Relaxed structures: R-3m NaYS2(0001) on R-3m RbYS2(0001)

2 cells of NaYS2(0001) on 2 of RbYS2(0001), with [11-20] along [11-20]; the film is strained by +2.2% and +2.2% in the plane and −1.7% along its normal. The learned potential PET-MAD placed the film on the substrate, for up to three pairs of terminations. DFT then relaxed up to 6 Å on each side of the interface, with the rest of the substrate held and the rest of the film rigid, and the same atoms of each slab alone.

The interface (6 Na, 6 Rb, 24 S and 12 Y atoms), relaxed in r2SCAN+rVV10:
48
Lattice="-2.0237 3.5052 0 -6.0712 -3.5052 0 0 0 56" pbc="T T F"
Rb -4.074 -0.015 7.193
S -2.036 -1.173 9.241
S -6.068 -1.164 9.266
Y -4.071 -2.348 10.742
Y -2.012 1.175 10.699
S -4.036 0.01 12.205
S -0.017 -0.007 12.205
Rb -6.071 -1.168 14.514
Rb -2.024 -1.168 14.514
S -4.047 -2.337 16.846
S -2.024 1.168 16.846
Y -4.047 0 18.323
Y 0 0 18.323
S -6.071 -1.168 19.799
S -2.024 -1.168 19.799
Rb -4.047 -2.337 22.131
Rb -2.024 1.168 22.131
S -2.048 3.489 24.444
S -4.026 0.008 24.479
Y -6.08 -1.178 25.913
Y -4.04 2.335 25.964
S -4.098 -2.366 27.368
S -1.972 1.196 27.457
Rb -4.067 -0.014 29.496
Na -2.061 3.465 29.51
S -6.158 -1.224 31.534
S -4.031 2.34 31.622
Y -6.116 1.134 33.03
Y -2.048 1.145 33.089
S -4.106 -0.038 34.51
S -2.035 3.492 34.55
Na -6.104 -1.196 36.299
Na -4.08 2.309 36.299
S -6.104 1.14 38.042
S -2.056 1.14 38.042
Y -4.079 -0.027 39.521
Y -2.055 3.478 39.521
S -6.103 -1.196 40.999
S -4.08 2.309 40.999
Na -6.104 1.141 42.743
Na -2.056 1.141 42.743
S -4.054 -0.012 44.506
S -2.084 3.462 44.505
Y -6.082 -1.184 45.931
Y -4.105 2.293 46.02
S -6.124 1.131 47.419
S -2.027 1.159 47.491
Na -2.025 3.496 48.807

The strained slab of R-3m NaYS2(0001) alone (6 Na, 12 S and 6 Y atoms), relaxed in r2SCAN+rVV10:
24
Lattice="-2.0237 3.5052 0 -6.0712 -3.5052 0 0 0 32" pbc="T T F"
Na -2.09 3.458 6.715
S -6.132 -1.213 8.032
S -4.061 2.321 8.107
Y -6.08 1.152 9.504
Y -2.079 1.127 9.591
S -4.107 -0.043 11.018
S -2.03 3.495 11.021
Na -6.104 -1.196 12.776
Na -4.08 2.309 12.776
S -6.104 1.14 14.52
S -2.056 1.14 14.52
Y -4.079 -0.027 15.998
Y -2.055 3.478 15.998
S -6.103 -1.196 17.477
S -4.08 2.309 17.477
Na -6.104 1.141 19.221
Na -2.056 1.141 19.221
S -4.054 -0.012 20.984
S -2.084 3.462 20.983
Y -6.082 -1.184 22.409
Y -4.105 2.293 22.498
S -6.124 1.131 23.896
S -2.027 1.159 23.969
Na -2.025 3.496 25.285
